Relaxed crystal structures

SiC (P63mc), relaxed in HSEsol:
{"group": "P6_3mc", "cell": {"a": 3.061, "c": 5.018}, "sites": [["Si", "2b", "1/3", "2/3", 0], ["C", "2b", "1/3", "2/3", 0.3761]]}
